Relaxed structures from a DFT study of these cases:
- a 2-atom Sb cluster on Si(111), with one H on each top Si atom
- a single Sb adatom on Si(111), with one H on each top Si atom
- a 3-atom Sb cluster on Si(111), with one H on each top Si atom
- a 4-atom Sb cluster on Si(111), with one H on each top Si atom
- a 5-atom Sb cluster on Si(111), with one H on each top Si atom
- a 6-atom Sb cluster on Si(111), with one H on each top Si atom

They can include metastable forms and reference structures, such as a clean host or a free molecule. Learned potentials proposed many of the starting structures, and made any amorphous part.

A slab (H18Sb5Si54, net moment 0.9 μB), relaxed in rev-vdW-DF2 with the first 27 atoms held:
77
Lattice="11.531 0 0 -5.7655 9.9861 0 0 0 28.5" pbc="T T F"
H 1.922 1.11 2
H 5.766 1.11 2
H 9.609 1.11 2
H 0 4.438 2
H 3.844 4.438 2
H 7.687 4.438 2
H -1.922 7.767 2
H 1.922 7.767 2
H 5.766 7.767 2
Si 1.922 1.11 3.496
Si 5.766 1.11 3.496
Si 9.609 1.11 3.496
Si 0 4.438 3.496
Si 3.844 4.438 3.496
Si 7.687 4.438 3.496
Si -1.922 7.767 3.496
Si 1.922 7.767 3.496
Si 5.766 7.767 3.496
Si 0 0 4.28
Si 3.844 0 4.28
Si 7.687 0 4.28
Si -1.922 3.329 4.28
Si 1.922 3.329 4.28
Si 5.766 3.329 4.28
Si -3.844 6.657 4.28
Si 0 6.657 4.28
Si 3.844 6.657 4.28
Si 0.002 0.001 6.636
Si 3.843 0.001 6.637
Si 7.685 0.004 6.632
Si -1.922 3.33 6.639
Si 1.922 3.328 6.637
Si 5.767 3.329 6.638
Si -3.842 6.657 6.639
Si -0.001 6.656 6.636
Si 3.846 6.653 6.631
Si 0 2.22 7.435
Si 3.845 2.22 7.434
Si 7.688 2.219 7.437
Si -1.921 5.548 7.441
Si 1.923 5.548 7.428
Si 5.766 5.548 7.436
Si -3.843 8.877 7.435
Si 0.001 8.877 7.427
Si 3.84 8.874 7.41
Si 0 2.218 9.795
Si 3.843 2.219 9.794
Si 7.688 2.222 9.796
Si -1.923 5.547 9.802
Si 1.923 5.548 9.784
Si 5.769 5.547 9.795
Si -3.845 8.877 9.794
Si 0.001 8.877 9.783
Si 3.836 8.872 9.757
Si 9.609 1.094 10.541
Si 5.752 7.774 10.541
Si 1.922 1.109 10.567
Si 5.766 1.107 10.557
Si 0.006 4.439 10.56
Si 3.843 4.44 10.558
Si 7.687 4.438 10.573
Si -1.918 7.771 10.559
Si 1.923 7.767 10.551
H 9.622 1.048 12.046
H 5.72 7.806 12.046
H 1.922 1.109 12.073
H 5.763 1.097 12.066
H 0.029 4.447 12.066
H 3.835 4.442 12.068
H 7.68 4.437 12.074
H -1.899 7.788 12.066
H 1.935 7.775 12.058
Sb 9.514 2.872 14.495
Sb 7.189 6.778 14.511
Sb 6.887 2.318 14.748
Sb -1.871 5.61 14.739
Sb 5.466 4.718 14.787

A slab (H18Sb5Si54, net moment 1 μB), relaxed in PBEsol with the first 27 atoms held:
77
Lattice="11.531 0 0 -5.7655 9.9861 0 0 0 28.5" pbc="T T F"
H 1.922 1.11 2
H 5.766 1.11 2
H 9.609 1.11 2
H 0 4.438 2
H 3.844 4.438 2
H 7.687 4.438 2
H -1.922 7.767 2
H 1.922 7.767 2
H 5.766 7.767 2
Si 1.922 1.11 3.496
Si 5.766 1.11 3.496
Si 9.609 1.11 3.496
Si 0 4.438 3.496
Si 3.844 4.438 3.496
Si 7.687 4.438 3.496
Si -1.922 7.767 3.496
Si 1.922 7.767 3.496
Si 5.766 7.767 3.496
Si 0 0 4.28
Si 3.844 0 4.28
Si 7.687 0 4.28
Si -1.922 3.329 4.28
Si 1.922 3.329 4.28
Si 5.766 3.329 4.28
Si -3.844 6.657 4.28
Si 0 6.657 4.28
Si 3.844 6.657 4.28
Si -0.002 0.001 6.622
Si 3.845 0 6.625
Si 7.688 0.002 6.625
Si 1.922 3.33 6.627
Si 5.765 3.329 6.626
Si 9.608 3.327 6.625
Si -3.844 6.656 6.625
Si 0.001 6.657 6.626
Si 3.843 6.656 6.627
Si 0 2.219 7.404
Si 3.844 2.219 7.409
Si 7.686 2.22 7.412
Si -1.921 5.545 7.405
Si 1.921 5.548 7.416
Si 5.766 5.548 7.409
Si -3.846 8.878 7.4
Si 0.002 8.877 7.405
Si 3.844 8.877 7.404
Si -3.846 8.878 9.745
Si -0.001 2.218 9.75
Si 3.844 2.22 9.758
Si 7.686 2.22 9.763
Si -1.921 5.545 9.752
Si 1.921 5.549 9.768
Si 5.765 5.547 9.758
Si 0.003 8.877 9.752
Si 3.844 8.878 9.75
Si 1.92 1.109 10.508
Si 5.764 1.107 10.518
Si 9.611 1.109 10.511
Si -0.003 4.434 10.516
Si 3.844 4.438 10.518
Si 7.689 4.441 10.518
Si -1.922 7.767 10.49
Si 1.924 7.772 10.516
Si 5.765 7.769 10.508
H 1.916 1.101 12.018
H 5.757 1.095 12.028
H 9.616 1.105 12.019
H -0.011 4.423 12.027
H 3.849 4.435 12.025
H 7.696 4.453 12.029
H -1.928 7.771 12
H 1.929 7.784 12.027
H 5.77 7.776 12.018
Sb -0.098 6.715 14.025
Sb -3.616 8.741 14.237
Sb -2.739 6.081 14.822
Sb -0.875 9.317 14.823
Sb -2.611 8.161 16.794

A slab (H18Sb5Si54, net moment 1 μB), relaxed in rev-vdW-DF2 with the first 27 atoms held:
77
Lattice="11.531 0 0 -5.7655 9.9861 0 0 0 28.5" pbc="T T F"
H 1.922 1.11 2
H 5.766 1.11 2
H 9.609 1.11 2
H 0 4.438 2
H 3.844 4.438 2
H 7.687 4.438 2
H -1.922 7.767 2
H 1.922 7.767 2
H 5.766 7.767 2
Si 1.922 1.11 3.496
Si 5.766 1.11 3.496
Si 9.609 1.11 3.496
Si 0 4.438 3.496
Si 3.844 4.438 3.496
Si 7.687 4.438 3.496
Si -1.922 7.767 3.496
Si 1.922 7.767 3.496
Si 5.766 7.767 3.496
Si 0 0 4.28
Si 3.844 0 4.28
Si 7.687 0 4.28
Si -1.922 3.329 4.28
Si 1.922 3.329 4.28
Si 5.766 3.329 4.28
Si -3.844 6.657 4.28
Si 0 6.657 4.28
Si 3.844 6.657 4.28
Si 0 0 6.631
Si 3.844 0 6.638
Si 7.687 0.002 6.635
Si 1.923 3.331 6.638
Si 5.766 3.329 6.637
Si 9.608 3.328 6.635
Si -3.844 6.657 6.638
Si 0.001 6.657 6.638
Si 3.842 6.655 6.638
Si 0 2.218 7.422
Si 3.844 2.22 7.431
Si 7.687 2.219 7.433
Si -1.921 5.545 7.429
Si 1.921 5.548 7.441
Si 5.766 5.547 7.432
Si -3.847 8.878 7.426
Si 0.003 8.878 7.428
Si 3.844 8.878 7.421
Si -0.001 2.217 9.776
Si 3.845 2.22 9.791
Si 7.687 2.219 9.794
Si -1.921 5.544 9.786
Si 1.92 5.549 9.804
Si 5.765 5.546 9.791
Si -3.847 8.878 9.782
Si 0.003 8.878 9.786
Si 3.845 8.879 9.776
Si 1.92 1.113 10.549
Si -1.922 7.767 10.53
Si 5.762 7.767 10.549
Si 5.765 1.108 10.56
Si 9.612 1.108 10.553
Si -0.004 4.429 10.556
Si 3.844 4.438 10.565
Si 7.688 4.439 10.561
Si 1.928 7.775 10.556
H -1.928 7.771 12.032
H 1.912 1.123 12.057
H 5.764 1.104 12.069
H 9.619 1.103 12.061
H -0.014 4.396 12.064
H 3.851 4.434 12.072
H 7.691 4.442 12.069
H 1.951 7.8 12.063
H 5.749 7.769 12.057
Sb -0.088 6.709 14.238
Sb -3.659 8.767 14.381
Sb -2.78 6.076 14.968
Sb -0.891 9.355 14.969
Sb -2.646 8.182 16.958

A slab (H18Sb6Si54), relaxed in r2SCAN+rVV10 with the first 27 atoms held:
78
Lattice="11.531 0 0 -5.7655 9.9861 0 0 0 28.5" pbc="T T F"
H 1.922 1.11 2
H 5.766 1.11 2
H 9.609 1.11 2
H 0 4.438 2
H 3.844 4.438 2
H 7.687 4.438 2
H -1.922 7.767 2
H 1.922 7.767 2
H 5.766 7.767 2
Si 1.922 1.11 3.496
Si 5.766 1.11 3.496
Si 9.609 1.11 3.496
Si 0 4.438 3.496
Si 3.844 4.438 3.496
Si 7.687 4.438 3.496
Si -1.922 7.767 3.496
Si 1.922 7.767 3.496
Si 5.766 7.767 3.496
Si 0 0 4.28
Si 3.844 0 4.28
Si 7.687 0 4.28
Si -1.922 3.329 4.28
Si 1.922 3.329 4.28
Si 5.766 3.329 4.28
Si -3.844 6.657 4.28
Si 0 6.657 4.28
Si 3.844 6.657 4.28
Si 3.839 0.002 6.634
Si 7.687 0.001 6.629
Si 11.527 0.001 6.633
Si -1.922 3.333 6.628
Si 1.919 3.33 6.631
Si 5.761 3.33 6.633
Si -0.005 6.658 6.633
Si 3.84 6.659 6.633
Si 7.683 6.66 6.635
Si -0.006 2.223 7.426
Si 3.837 2.222 7.431
Si 7.686 2.223 7.416
Si -1.929 5.549 7.431
Si 1.916 5.549 7.427
Si 5.759 5.551 7.431
Si -3.851 8.88 7.435
Si -0.003 8.881 7.42
Si 3.838 8.88 7.432
Si -0.011 2.226 9.779
Si 3.833 2.223 9.786
Si 7.687 2.225 9.764
Si -1.936 5.549 9.787
Si 1.911 5.548 9.781
Si 5.753 5.552 9.786
Si -3.859 8.882 9.794
Si -0.002 8.886 9.771
Si 3.835 8.881 9.788
Si 5.765 1.122 10.531
Si -1.924 7.778 10.526
Si 1.909 7.768 10.546
Si 1.905 1.119 10.556
Si 9.598 1.117 10.553
Si -0.014 4.445 10.556
Si 3.83 4.443 10.557
Si 7.668 4.436 10.553
Si 5.749 7.769 10.564
H 5.798 1.141 12.025
H 9.596 1.129 12.05
H 7.652 4.408 12.049
H -1.898 7.775 12.025
H 1.892 7.763 12.044
H 1.882 1.133 12.052
H -0.013 4.445 12.053
H 3.827 4.442 12.053
H 5.735 7.768 12.06
Sb -1.575 9.954 14.227
Sb -2.568 6.365 14.278
Sb 2.139 9.38 14.69
Sb -4.012 8.493 15.009
Sb 6.42 1.502 15.388
Sb -0.317 7.883 15.401

A slab (H18Sb6Si54), relaxed in r2SCAN+rVV10 with the first 27 atoms held:
78
Lattice="11.531 0 0 -5.7655 9.9861 0 0 0 28.5" pbc="T T F"
H 1.922 1.11 2
H 5.766 1.11 2
H 9.609 1.11 2
H 0 4.438 2
H 3.844 4.438 2
H 7.687 4.438 2
H -1.922 7.767 2
H 1.922 7.767 2
H 5.766 7.767 2
Si 1.922 1.11 3.496
Si 5.766 1.11 3.496
Si 9.609 1.11 3.496
Si 0 4.438 3.496
Si 3.844 4.438 3.496
Si 7.687 4.438 3.496
Si -1.922 7.767 3.496
Si 1.922 7.767 3.496
Si 5.766 7.767 3.496
Si 0 0 4.28
Si 3.844 0 4.28
Si 7.687 0 4.28
Si -1.922 3.329 4.28
Si 1.922 3.329 4.28
Si 5.766 3.329 4.28
Si -3.844 6.657 4.28
Si 0 6.657 4.28
Si 3.844 6.657 4.28
Si 0.001 0 6.629
Si 3.843 0 6.629
Si 7.687 0 6.626
Si -1.921 3.328 6.629
Si 1.922 3.328 6.63
Si 5.766 3.328 6.629
Si -3.845 6.66 6.626
Si 0.002 6.658 6.628
Si 3.843 6.657 6.624
Si 0.001 2.218 7.418
Si 3.844 2.218 7.416
Si 7.689 2.217 7.413
Si 1.925 5.548 7.416
Si 5.764 5.549 7.406
Si -1.923 5.551 7.405
Si -3.843 8.877 7.418
Si 0.001 8.877 7.412
Si 3.843 8.876 7.406
Si 0.002 2.215 9.772
Si 3.845 2.218 9.767
Si 7.69 2.217 9.764
Si 1.927 5.547 9.768
Si -1.925 5.554 9.752
Si 5.763 5.551 9.753
Si -3.844 8.877 9.771
Si 0.004 8.879 9.762
Si 3.842 8.873 9.753
Si 1.926 1.109 10.535
Si 5.768 1.11 10.528
Si 9.61 1.101 10.523
Si -0.006 4.443 10.502
Si 3.851 4.436 10.527
Si 7.685 4.441 10.501
Si -1.917 7.769 10.521
Si 1.923 7.767 10.525
Si 5.761 7.767 10.52
H 1.93 1.105 12.032
H 5.772 1.11 12.024
H 9.611 1.073 12.019
H 3.874 4.436 12.023
H -0.009 4.465 12.002
H 7.674 4.453 11.995
H -1.901 7.762 12.019
H 1.927 7.776 12.022
H 5.743 7.767 12.016
Sb -2.008 3.567 14.224
Sb 1.488 4.986 14.337
Sb -3.832 6.874 14.517
Sb 0.62 2.583 15.119
Sb 6.884 4.437 15.245
Sb -1.162 5.873 15.309

A slab (H18Sb6Si54), relaxed in r2SCAN+rVV10 with the first 27 atoms held:
78
Lattice="11.531 0 0 -5.7655 9.9861 0 0 0 28.5" pbc="T T F"
H 1.922 1.11 2
H 5.766 1.11 2
H 9.609 1.11 2
H 0 4.438 2
H 3.844 4.438 2
H 7.687 4.438 2
H -1.922 7.767 2
H 1.922 7.767 2
H 5.766 7.767 2
Si 1.922 1.11 3.496
Si 5.766 1.11 3.496
Si 9.609 1.11 3.496
Si 0 4.438 3.496
Si 3.844 4.438 3.496
Si 7.687 4.438 3.496
Si -1.922 7.767 3.496
Si 1.922 7.767 3.496
Si 5.766 7.767 3.496
Si 0 0 4.28
Si 3.844 0 4.28
Si 7.687 0 4.28
Si -1.922 3.329 4.28
Si 1.922 3.329 4.28
Si 5.766 3.329 4.28
Si -3.844 6.657 4.28
Si 0 6.657 4.28
Si 3.844 6.657 4.28
Si 0.001 -0.001 6.627
Si 3.843 -0.001 6.627
Si 7.688 0 6.629
Si -1.921 3.327 6.629
Si 1.922 3.33 6.631
Si 5.766 3.327 6.629
Si -3.843 6.656 6.625
Si 0.001 6.658 6.629
Si 3.844 6.658 6.629
Si 0.001 2.217 7.412
Si 3.843 2.217 7.413
Si 7.688 2.219 7.414
Si -1.923 5.548 7.409
Si 1.922 5.55 7.419
Si 5.767 5.548 7.409
Si -3.843 8.874 7.407
Si -0.001 8.877 7.411
Si 3.845 8.877 7.411
Si 0.003 2.212 9.763
Si 3.843 2.212 9.764
Si 7.688 2.218 9.766
Si -1.925 5.55 9.759
Si 1.923 5.557 9.775
Si 5.771 5.55 9.76
Si -3.843 8.871 9.755
Si -0.002 8.879 9.761
Si 3.847 8.879 9.761
Si 1.923 1.099 10.522
Si 5.766 1.109 10.527
Si 9.61 1.109 10.527
Si -0.002 4.436 10.502
Si 3.849 4.436 10.504
Si 7.689 4.437 10.524
Si -1.921 7.767 10.524
Si 1.923 7.781 10.524
Si 5.766 7.767 10.524
H 1.922 1.079 12.017
H 5.766 1.107 12.023
H 9.612 1.106 12.023
H -0.021 4.431 12.002
H 3.868 4.432 12.004
H 7.69 4.441 12.021
H -1.925 7.768 12.02
H 1.923 7.807 12.019
H 5.771 7.767 12.02
Sb 0.451 3.005 14.5
Sb 3.302 3.016 14.508
Sb 0.44 5.903 14.47
Sb 3.292 5.914 14.477
Sb 1.869 3.047 16.99
Sb 1.86 5.929 16.959

A slab (H18Sb6Si54), relaxed in r2SCAN+rVV10 with the first 27 atoms held:
78
Lattice="11.531 0 0 -5.7655 9.9861 0 0 0 28.5" pbc="T T F"
H 1.922 1.11 2
H 5.766 1.11 2
H 9.609 1.11 2
H 0 4.438 2
H 3.844 4.438 2
H 7.687 4.438 2
H -1.922 7.767 2
H 1.922 7.767 2
H 5.766 7.767 2
Si 1.922 1.11 3.496
Si 5.766 1.11 3.496
Si 9.609 1.11 3.496
Si 0 4.438 3.496
Si 3.844 4.438 3.496
Si 7.687 4.438 3.496
Si -1.922 7.767 3.496
Si 1.922 7.767 3.496
Si 5.766 7.767 3.496
Si 0 0 4.28
Si 3.844 0 4.28
Si 7.687 0 4.28
Si -1.922 3.329 4.28
Si 1.922 3.329 4.28
Si 5.766 3.329 4.28
Si -3.844 6.657 4.28
Si 0 6.657 4.28
Si 3.844 6.657 4.28
Si 0 0.001 6.631
Si 3.843 0.001 6.63
Si 7.686 -0.001 6.627
Si 1.921 3.33 6.63
Si 5.766 3.329 6.626
Si 9.608 3.328 6.627
Si -3.845 6.66 6.632
Si -0.001 6.657 6.63
Si 3.842 6.657 6.63
Si -0.003 2.221 7.41
Si 3.844 2.221 7.407
Si 7.686 2.218 7.405
Si -1.924 5.546 7.41
Si 1.92 5.549 7.414
Si 5.764 5.546 7.41
Si -3.843 8.879 7.421
Si 0 8.877 7.41
Si 3.842 8.878 7.409
Si -0.004 2.223 9.762
Si 3.845 2.223 9.757
Si 7.684 2.215 9.755
Si -1.927 5.541 9.761
Si 1.919 5.549 9.768
Si 5.764 5.543 9.761
Si -3.843 8.887 9.78
Si 0.001 8.879 9.762
Si 3.838 8.881 9.76
Si 1.922 1.127 10.521
Si 5.763 1.112 10.521
Si 9.606 1.113 10.522
Si -0.004 4.44 10.525
Si 3.842 4.439 10.523
Si 7.683 4.43 10.518
Si -1.919 7.761 10.508
Si 1.921 7.768 10.524
Si 5.76 7.766 10.5
H 5.765 1.115 12.018
H 9.596 1.115 12.018
H 1.928 1.161 12.015
H -0.008 4.44 12.022
H 3.843 4.432 12.02
H 7.682 4.415 12.014
H -1.896 7.746 12.008
H 1.918 7.775 12.022
H 5.743 7.753 12.001
Sb 6.134 9.322 14.417
Sb 6.006 6.428 14.533
Sb -2.548 9.203 14.461
Sb -2.676 6.311 14.557
Sb -4.006 9.357 16.922
Sb 7.412 6.479 17.029

A slab (H18Sb6Si54), relaxed in r2SCAN+rVV10 with the first 27 atoms held:
78
Lattice="11.531 0 0 -5.7655 9.9861 0 0 0 28.5" pbc="T T F"
H 1.922 1.11 2
H 5.766 1.11 2
H 9.609 1.11 2
H 0 4.438 2
H 3.844 4.438 2
H 7.687 4.438 2
H -1.922 7.767 2
H 1.922 7.767 2
H 5.766 7.767 2
Si 1.922 1.11 3.496
Si 5.766 1.11 3.496
Si 9.609 1.11 3.496
Si 0 4.438 3.496
Si 3.844 4.438 3.496
Si 7.687 4.438 3.496
Si -1.922 7.767 3.496
Si 1.922 7.767 3.496
Si 5.766 7.767 3.496
Si 0 0 4.28
Si 3.844 0 4.28
Si 7.687 0 4.28
Si -1.922 3.329 4.28
Si 1.922 3.329 4.28
Si 5.766 3.329 4.28
Si -3.844 6.657 4.28
Si 0 6.657 4.28
Si 3.844 6.657 4.28
Si -0.001 0.001 6.63
Si -1.919 3.328 6.631
Si 1.919 3.328 6.631
Si 5.767 3.329 6.623
Si -3.844 6.656 6.625
Si 0 6.656 6.63
Si 3.841 6.657 6.628
Si -1.92 9.984 6.629
Si 1.922 9.985 6.629
Si 0 2.218 7.426
Si 3.847 2.22 7.403
Si 7.687 2.22 7.405
Si -1.923 5.547 7.411
Si 1.921 5.547 7.417
Si 5.764 5.547 7.401
Si -3.845 8.874 7.406
Si 0.001 8.875 7.417
Si 3.844 8.876 7.413
Si 5.769 5.545 9.747
Si 0.002 2.219 9.789
Si 3.855 2.224 9.75
Si 7.685 2.223 9.753
Si -1.909 5.541 9.763
Si 1.92 5.546 9.771
Si -3.841 8.865 9.755
Si 0.002 8.876 9.77
Si 3.846 8.875 9.765
Si 1.941 1.102 10.497
Si 5.769 1.111 10.521
Si 9.598 1.111 10.519
Si 3.849 4.44 10.518
Si 7.689 4.441 10.516
Si -1.92 7.762 10.524
Si 1.925 7.767 10.529
Si 5.767 7.758 10.516
Si 0.01 4.435 10.556
H 2.003 1.102 11.996
H 5.768 1.122 12.018
H 9.553 1.112 12.014
H 3.861 4.437 12.015
H 7.663 4.442 12.012
H 5.771 7.73 12.011
H -1.939 7.779 12.02
H 1.936 7.775 12.026
Sb -0.2 4.775 13.12
H -1.534 3.696 13.193
Sb 0.208 0.43 14.119
Sb 1.618 2.92 14.301
Sb 9.553 1.387 15.689
Sb 0.079 3.061 16.735
Sb 0.244 0.22 16.976

A slab (H18Sb6Si54), relaxed in PBEsol with the first 27 atoms held:
78
Lattice="11.531 0 0 -5.7655 9.9861 0 0 0 28.5" pbc="T T F"
H 1.922 1.11 2
H 5.766 1.11 2
H 9.609 1.11 2
H 0 4.438 2
H 3.844 4.438 2
H 7.687 4.438 2
H -1.922 7.767 2
H 1.922 7.767 2
H 5.766 7.767 2
Si 1.922 1.11 3.496
Si 5.766 1.11 3.496
Si 9.609 1.11 3.496
Si 0 4.438 3.496
Si 3.844 4.438 3.496
Si 7.687 4.438 3.496
Si -1.922 7.767 3.496
Si 1.922 7.767 3.496
Si 5.766 7.767 3.496
Si 0 0 4.28
Si 3.844 0 4.28
Si 7.687 0 4.28
Si -1.922 3.329 4.28
Si 1.922 3.329 4.28
Si 5.766 3.329 4.28
Si -3.844 6.657 4.28
Si 0 6.657 4.28
Si 3.844 6.657 4.28
Si 3.843 0.001 6.626
Si 7.686 0.003 6.626
Si -1.921 3.327 6.627
Si 1.923 3.328 6.626
Si 5.767 3.326 6.625
Si -3.845 6.658 6.624
Si 0.002 6.66 6.625
Si 3.843 6.657 6.623
Si -5.764 9.985 6.624
Si 0.002 2.217 7.408
Si 3.845 2.219 7.411
Si 7.689 2.22 7.415
Si -1.921 5.549 7.399
Si 1.922 5.548 7.407
Si 5.764 5.546 7.4
Si -3.842 8.876 7.41
Si 0 8.878 7.41
Si 3.843 8.877 7.4
Si 5.76 5.548 9.745
Si -1.923 5.556 9.745
Si 3.842 8.877 9.745
Si 0.006 2.212 9.756
Si 3.844 2.22 9.761
Si 7.691 2.224 9.768
Si 1.925 5.55 9.757
Si -3.844 8.878 9.759
Si 0.001 8.881 9.759
Si 1.926 1.108 10.526
Si 5.768 1.114 10.519
Si 9.614 1.106 10.513
Si -0.004 4.439 10.486
Si 3.844 4.439 10.518
Si 7.688 4.453 10.501
Si -1.921 7.769 10.517
Si 1.923 7.771 10.51
Si 5.761 7.765 10.497
H 1.924 1.108 12.033
H 5.77 1.114 12.028
H 9.633 1.087 12.026
H -0.001 4.419 12.022
H 3.853 4.444 12.026
H 7.713 4.485 12.021
H 5.764 7.735 12.008
H -1.922 7.752 12.027
H 1.934 7.781 12.017
Sb 8.453 2.942 14.163
Sb 7.133 6.454 14.306
Sb 0.574 3.851 14.352
Sb -0.615 1.591 15.043
Sb 5.991 4.215 15.134
Sb -1.945 5.119 15.222

A slab (H18Sb6Si54), relaxed in rev-vdW-DF2 with the first 27 atoms held:
78
Lattice="11.531 0 0 -5.7655 9.9861 0 0 0 28.5" pbc="T T F"
H 1.922 1.11 2
H 5.766 1.11 2
H 9.609 1.11 2
H 0 4.438 2
H 3.844 4.438 2
H 7.687 4.438 2
H -1.922 7.767 2
H 1.922 7.767 2
H 5.766 7.767 2
Si 1.922 1.11 3.496
Si 5.766 1.11 3.496
Si 9.609 1.11 3.496
Si 0 4.438 3.496
Si 3.844 4.438 3.496
Si 7.687 4.438 3.496
Si -1.922 7.767 3.496
Si 1.922 7.767 3.496
Si 5.766 7.767 3.496
Si 0 0 4.28
Si 3.844 0 4.28
Si 7.687 0 4.28
Si -1.922 3.329 4.28
Si 1.922 3.329 4.28
Si 5.766 3.329 4.28
Si -3.844 6.657 4.28
Si 0 6.657 4.28
Si 3.844 6.657 4.28
Si 0.001 0 6.637
Si 3.843 0 6.638
Si 7.686 0 6.635
Si -1.921 3.328 6.638
Si 1.922 3.328 6.639
Si 5.766 3.328 6.638
Si -3.846 6.66 6.634
Si 0.003 6.659 6.636
Si 3.844 6.657 6.633
Si 0 2.218 7.435
Si 3.844 2.219 7.435
Si 7.688 2.217 7.43
Si 1.925 5.548 7.431
Si 5.765 5.549 7.425
Si -1.923 5.552 7.418
Si -3.843 8.877 7.435
Si 0 8.878 7.432
Si 3.842 8.875 7.423
Si 0.002 2.215 9.797
Si 3.845 2.219 9.796
Si 7.69 2.217 9.789
Si 1.927 5.548 9.79
Si 5.764 5.55 9.78
Si -1.925 5.557 9.771
Si -3.845 8.879 9.795
Si 0.002 8.879 9.792
Si 3.841 8.872 9.778
Si -0.008 4.446 10.529
Si 7.69 4.442 10.533
Si 1.925 1.109 10.571
Si 5.769 1.112 10.565
Si 9.61 1.1 10.554
Si 3.85 4.438 10.563
Si -1.92 7.769 10.558
Si 1.922 7.767 10.559
Si 5.761 7.767 10.551
H -0.007 4.476 12.04
H 7.691 4.457 12.039
H 1.927 1.105 12.078
H 5.773 1.115 12.073
H 9.609 1.073 12.061
H 3.866 4.442 12.07
H -1.912 7.755 12.066
H 1.928 7.773 12.067
H 5.747 7.767 12.059
Sb 9.445 3.458 14.271
Sb 1.403 4.984 14.349
Sb 7.486 6.742 14.561
Sb 0.611 2.566 15.156
Sb 6.763 4.281 15.286
Sb -1.301 5.827 15.3

A slab (H18Sb6Si54), relaxed in PBEsol with the first 27 atoms held:
78
Lattice="11.531 0 0 -5.7655 9.9861 0 0 0 28.5" pbc="T T F"
H 1.922 1.11 2
H 5.766 1.11 2
H 9.609 1.11 2
H 0 4.438 2
H 3.844 4.438 2
H 7.687 4.438 2
H -1.922 7.767 2
H 1.922 7.767 2
H 5.766 7.767 2
Si 1.922 1.11 3.496
Si 5.766 1.11 3.496
Si 9.609 1.11 3.496
Si 0 4.438 3.496
Si 3.844 4.438 3.496
Si 7.687 4.438 3.496
Si -1.922 7.767 3.496
Si 1.922 7.767 3.496
Si 5.766 7.767 3.496
Si 0 0 4.28
Si 3.844 0 4.28
Si 7.687 0 4.28
Si -1.922 3.329 4.28
Si 1.922 3.329 4.28
Si 5.766 3.329 4.28
Si -3.844 6.657 4.28
Si 0 6.657 4.28
Si 3.844 6.657 4.28
Si 0.001 -0.001 6.624
Si 3.843 0 6.624
Si 7.687 0 6.625
Si -1.922 3.328 6.626
Si 1.922 3.33 6.627
Si 5.765 3.328 6.626
Si -3.844 6.657 6.623
Si 0.001 6.658 6.626
Si 3.843 6.658 6.626
Si 0.001 2.218 7.407
Si 3.843 2.218 7.407
Si 7.687 2.219 7.408
Si -1.922 5.548 7.404
Si 1.922 5.549 7.414
Si 5.765 5.548 7.405
Si -3.844 8.875 7.405
Si -0.001 8.878 7.407
Si 3.844 8.878 7.407
Si 0.002 2.214 9.755
Si 3.842 2.214 9.756
Si 7.687 2.218 9.757
Si -1.925 5.551 9.752
Si 1.922 5.557 9.766
Si 5.768 5.551 9.753
Si -3.844 8.873 9.753
Si -0.002 8.88 9.755
Si 3.845 8.879 9.754
Si 1.922 1.103 10.515
Si 5.765 1.111 10.516
Si 9.61 1.111 10.515
Si -0.003 4.437 10.497
Si 3.846 4.437 10.499
Si 7.688 4.438 10.51
Si -1.921 7.768 10.515
Si 1.922 7.779 10.517
Si 5.764 7.768 10.515
H 1.921 1.101 12.024
H 5.761 1.112 12.024
H 9.614 1.112 12.023
H -0.013 4.434 12.016
H 3.855 4.434 12.018
H 7.689 4.441 12.018
H -1.92 7.764 12.022
H 1.922 7.788 12.026
H 5.764 7.764 12.022
Sb 0.46 3.008 14.411
Sb 3.306 3.016 14.417
Sb 0.451 5.898 14.385
Sb 3.297 5.906 14.389
Sb 1.878 3.046 16.898
Sb 1.87 5.92 16.871

A slab (H18Sb6Si54), relaxed in rev-vdW-DF2 with the first 27 atoms held:
78
Lattice="11.531 0 0 -5.7655 9.9861 0 0 0 28.5" pbc="T T F"
H 1.922 1.11 2
H 5.766 1.11 2
H 9.609 1.11 2
H 0 4.438 2
H 3.844 4.438 2
H 7.687 4.438 2
H -1.922 7.767 2
H 1.922 7.767 2
H 5.766 7.767 2
Si 1.922 1.11 3.496
Si 5.766 1.11 3.496
Si 9.609 1.11 3.496
Si 0 4.438 3.496
Si 3.844 4.438 3.496
Si 7.687 4.438 3.496
Si -1.922 7.767 3.496
Si 1.922 7.767 3.496
Si 5.766 7.767 3.496
Si 0 0 4.28
Si 3.844 0 4.28
Si 7.687 0 4.28
Si -1.922 3.329 4.28
Si 1.922 3.329 4.28
Si 5.766 3.329 4.28
Si -3.844 6.657 4.28
Si 0 6.657 4.28
Si 3.844 6.657 4.28
Si 0.001 -0.001 6.634
Si 3.843 0 6.635
Si 7.687 0.001 6.637
Si -1.922 3.328 6.637
Si 1.922 3.331 6.639
Si 5.765 3.328 6.638
Si -3.844 6.657 6.633
Si 0 6.658 6.637
Si 3.844 6.658 6.637
Si 0.001 2.217 7.429
Si 3.843 2.217 7.43
Si 7.687 2.219 7.433
Si -1.923 5.548 7.427
Si 5.767 5.548 7.427
Si 1.922 5.551 7.436
Si -3.844 8.874 7.425
Si -0.002 8.878 7.429
Si 3.845 8.878 7.429
Si 0.002 2.213 9.788
Si 3.841 2.213 9.788
Si 7.687 2.218 9.792
Si -1.926 5.551 9.784
Si 1.922 5.559 9.798
Si 5.769 5.551 9.785
Si -3.844 8.871 9.781
Si -0.003 8.88 9.786
Si 3.846 8.88 9.786
Si -0.003 4.436 10.534
Si 3.847 4.437 10.536
Si 1.922 1.099 10.555
Si 5.765 1.11 10.562
Si 9.61 1.11 10.561
Si 7.688 4.438 10.558
Si -1.922 7.768 10.558
Si 1.921 7.782 10.557
Si 5.765 7.768 10.558
H -0.019 4.432 12.045
H 3.864 4.434 12.047
H 1.921 1.081 12.06
H 5.762 1.109 12.069
H 9.612 1.108 12.068
H 7.689 4.443 12.066
H -1.926 7.768 12.065
H 1.922 7.806 12.062
H 5.769 7.768 12.065
Sb 0.448 2.996 14.531
Sb 3.323 3.004 14.538
Sb 0.44 5.92 14.505
Sb 3.316 5.927 14.51
Sb 1.88 3.035 17.042
Sb 1.873 5.94 17.013
